Relaxed surfaces of AlSb (P42/mnm)

Miller indices refer to the conventional cell with roughly a = 7.6 Å, c = 4.4 Å. A slab's termination, or an adsorbate's site, needn't be the most stable one. Unless it was free, the lattice is the bulk crystal's, which may come from another functional.

A (100) slab (8 Al and 8 Sb atoms), relaxed in r2SCAN+rVV10:
16
Lattice="4.3735 0 0 0 7.4889 0 0 0 26.6797" pbc="T T F"
Sb 0 2.181 7.059
Al 0 4.63 7.859
Sb 2.187 6.085 8.137
Al 2.187 1.374 8.357
Al 2.187 6.166 10.852
Sb 2.187 1.338 11.056
Sb 0 5.072 11.886
Al 0 2.392 12.105
Al 0 5.097 14.575
Sb 0 2.417 14.794
Sb 2.187 6.15 15.623
Al 2.187 1.323 15.828
Al 2.187 6.115 18.323
Sb 2.187 1.403 18.543
Al 0 2.859 18.82
Sb 0 5.308 19.621

A (001) slab (12 Al and 12 Sb atoms), relaxed in r2SCAN+rVV10:
24
Lattice="7.4889 0 0 0 7.4889 0 0 0 25.2138" pbc="T T F"
Sb 6.008 1.48 6.906
Sb 1.48 6.008 6.906
Al 1.006 1.006 7.618
Al 6.483 6.483 7.618
Al 5.104 2.385 9.234
Al 2.385 5.104 9.234
Sb 2.396 2.396 9.355
Sb 5.093 5.093 9.355
Al 1.295 1.295 11.531
Sb 6.094 1.394 11.493
Sb 1.394 6.094 11.493
Al 6.194 6.194 11.531
Sb 2.35 2.35 13.721
Al 5.039 2.45 13.683
Al 2.45 5.039 13.683
Sb 5.139 5.139 13.721
Sb 6.141 1.348 15.859
Sb 1.348 6.141 15.859
Al 1.36 1.36 15.98
Al 6.129 6.129 15.98
Al 4.751 2.738 17.595
Al 2.738 4.751 17.595
Sb 2.264 2.264 18.308
Sb 5.225 5.225 18.308

A (301) slab (20 Al and 20 Sb atoms), relaxed in r2SCAN+rVV10:
40
Lattice="7.4889 0 0 0 15.1074 0 0 0 23.2082" pbc="T T F"
Sb 1.47 6.232 6.981
Sb 2.275 13.786 6.981
Sb 6.129 1.374 7.136
Sb 5.105 8.928 7.136
Al 6.5 6.795 7.723
Al 4.733 14.349 7.723
Al 1.081 0.797 7.937
Al 2.663 8.351 7.937
Al 5.077 2.487 9.314
Sb 2.37 2.654 9.288
Al 6.156 10.041 9.314
Sb 1.374 10.208 9.288
Al 1.251 5.087 9.409
Al 2.493 12.641 9.409
Sb 6.046 4.972 9.595
Sb 5.187 12.526 9.595
Sb 2.295 6.423 11.479
Sb 1.45 13.976 11.479
Al 2.505 1.316 11.619
Al 4.984 6.367 11.589
Al 1.239 8.87 11.619
Al 6.25 13.92 11.589
Sb 5.194 1.26 11.73
Sb 6.039 8.814 11.73
Sb 1.443 2.71 13.613
Sb 2.302 10.264 13.613
Al 6.238 2.596 13.799
Al 4.996 10.149 13.799
Sb 5.118 5.028 13.921
Al 2.412 5.196 13.895
Sb 6.115 12.582 13.921
Al 1.332 12.749 13.895
Al 6.407 6.886 15.271
Al 4.826 14.44 15.271
Al 0.989 0.887 15.486
Al 2.756 8.441 15.486
Sb 1.36 6.309 16.072
Sb 2.384 13.862 16.072
Sb 6.019 1.451 16.227
Sb 5.214 9.004 16.227

A (201) slab (16 Al and 16 Sb atoms), relaxed in r2SCAN+rVV10:
32
Lattice="7.4889 0 0 0 11.515 0 0 0 24.9334" pbc="T T F"
Sb 1.447 9.076 6.954
Sb 5.075 0.188 7.636
Al 6.5 9.522 7.828
Sb 2.182 4.953 8.291
Al 2.63 10.977 8.298
Al 4.608 5.256 9.096
Al 1.399 7.384 9.067
Sb 6.166 7.366 9.346
Al 6.13 0.866 9.987
Sb 1.348 1.057 9.957
Al 2.433 3.444 10.507
Sb 5.127 3.246 10.73
Sb 2.373 8.456 11.327
Al 5.056 8.359 11.57
Al 1.284 10.805 11.992
Sb 6.094 10.733 12.137
Sb 1.395 4.33 12.796
Al 6.205 4.258 12.941
Al 2.432 6.704 13.363
Sb 5.116 6.607 13.607
Sb 2.362 0.302 14.203
Al 5.056 0.104 14.426
Al 1.359 2.682 14.946
Sb 6.141 2.491 14.977
Sb 1.323 7.696 15.588
Al 2.881 9.807 15.838
Al 6.089 7.679 15.866
Al 4.859 4.086 16.635
Sb 5.307 10.11 16.643
Al 0.989 5.541 17.105
Sb 2.414 3.36 17.297
Sb 6.042 5.987 17.979
